Relaxed structures: P42/mnm SnO2(110) on F-43m CdSe(110)

4 cells of SnO2(110) on 3 of CdSe(110), with [001] along [001]; the film is strained by −3.5% and −4.7% in the plane and +1.9% along its normal. The learned potential PET-MAD placed the film on the substrate, for up to three pairs of terminations. DFT then relaxed up to 6 Å on each side of the interface, with the rest of the substrate held and the rest of the film rigid, and the same atoms of each slab alone.

The strained slab of P42/mnm SnO2(110) alone (96 O and 48 Sn atoms), relaxed in r2SCAN+rVV10:
144
Lattice="0 6.1109 0 -12.9632 0 0 0 0 33.6" pbc="T T F"
O -2.261 5.037 6.835
O -2.599 1.981 6.852
O -8.999 5.037 6.912
O -9.724 1.982 7.149
O -6.799 0.539 7.788
O -0.131 0.564 7.806
O -6.799 3.423 7.787
O -0.131 3.398 7.806
Sn -2.246 0.464 8.04
Sn -2.245 3.498 8.04
Sn -8.851 0.431 8.17
Sn -8.85 3.531 8.17
O -4.332 0.361 8.288
Sn -11.696 1.981 8.33
O -4.332 3.601 8.287
Sn -5.468 1.981 8.356
Sn -5.729 5.037 8.395
Sn -12.201 5.037 8.503
O -10.762 0.277 8.809
O -10.762 3.685 8.809
O -2.196 1.981 9.524
O -2.013 5.037 9.512
O -8.559 1.981 9.556
O -8.378 5.037 9.576
O -5.622 1.981 10.347
O -12.152 1.981 10.358
O -5.654 5.037 10.375
O -12.341 5.037 10.468
O -3.575 0.43 11.549
O -3.575 3.531 11.549
O -10.049 0.436 11.584
Sn -8.777 1.981 11.641
Sn -2.306 1.981 11.603
O -10.049 3.525 11.584
Sn -8.738 5.036 11.64
Sn -2.242 5.036 11.602
Sn -12.034 0.467 11.723
Sn -5.535 0.455 11.728
Sn -12.034 3.496 11.723
Sn -5.535 3.507 11.728
O -7.5 0.47 11.78
O -1.045 0.481 11.814
O -7.5 3.492 11.78
O -1.045 3.48 11.814
O -12.005 1.981 13.034
O -5.523 1.981 13.034
O -12.005 5.037 13.034
O -5.523 5.037 13.034
O -8.754 1.98 13.75
O -2.272 1.98 13.75
O -8.754 5.036 13.75
O -2.272 5.036 13.75
O -6.784 0.449 15.109
O -0.302 0.449 15.109
O -10.73 0.46 15.096
Sn -8.757 0.453 15.106
O -4.248 0.46 15.096
Sn -2.275 0.453 15.106
Sn -11.998 1.982 15.106
Sn -5.516 1.982 15.106
O -10.73 3.516 15.096
Sn -8.757 3.509 15.106
O -6.784 3.505 15.109
O -4.248 3.516 15.096
Sn -2.275 3.509 15.106
O -0.302 3.505 15.109
Sn -11.998 5.038 15.106
Sn -5.516 5.038 15.106
O -8.764 1.981 16.459
O -2.282 1.981 16.459
O -8.764 5.037 16.459
O -2.282 5.037 16.459
O -11.995 1.98 17.176
O -5.513 1.98 17.176
O -11.995 5.036 17.176
O -5.513 5.036 17.176
O -10.025 0.449 18.535
O -3.543 0.449 18.535
Sn -11.998 0.453 18.532
O -7.489 0.46 18.522
Sn -5.516 0.453 18.532
O -1.008 0.46 18.522
Sn -8.757 1.982 18.532
Sn -2.275 1.982 18.532
Sn -11.998 3.509 18.532
O -10.025 3.505 18.535
O -7.489 3.516 18.522
Sn -5.516 3.509 18.532
O -3.543 3.505 18.535
O -1.008 3.516 18.522
Sn -8.757 5.038 18.532
Sn -2.275 5.038 18.532
O -12.005 1.981 19.885
O -5.523 1.981 19.885
O -12.005 5.037 19.885
O -5.523 5.037 19.885
O -8.754 1.98 20.602
O -2.272 1.98 20.602
O -8.754 5.036 20.602
O -2.272 5.036 20.602
O -10.748 0.452 21.829
O -4.267 0.452 21.829
O -10.748 3.507 21.829
O -4.267 3.507 21.829
Sn -8.78 0.453 21.9
Sn -2.298 0.453 21.9
Sn -8.78 3.508 21.9
Sn -2.298 3.508 21.9
Sn -11.994 1.979 22.027
Sn -5.512 1.979 22.027
Sn -11.994 5.035 22.027
Sn -5.512 5.035 22.027
O -6.808 0.451 22.084
O -0.326 0.451 22.084
O -6.808 3.507 22.084
O -0.326 3.507 22.084
O -8.918 1.981 23.241
O -2.437 1.981 23.241
O -8.918 5.036 23.241
O -2.437 5.036 23.241
O -11.761 1.978 24.092
O -5.279 1.978 24.092
O -11.761 5.034 24.092
O -5.279 5.034 24.092
O -7.509 0.454 25.148
O -1.028 0.454 25.148
O -7.509 3.509 25.148
O -1.028 3.509 25.148
Sn -8.774 1.981 25.229
Sn -2.292 1.981 25.229
Sn -8.774 5.037 25.229
Sn -2.292 5.037 25.229
Sn -11.985 0.451 25.564
Sn -5.503 0.451 25.564
Sn -11.985 3.506 25.564
Sn -5.503 3.506 25.564
O -9.919 0.453 25.849
O -3.437 0.453 25.849
O -9.919 3.508 25.849
O -3.437 3.508 25.849
O -12.234 1.979 26.76
O -5.752 1.979 26.76
O -12.234 5.035 26.76
O -5.752 5.035 26.76
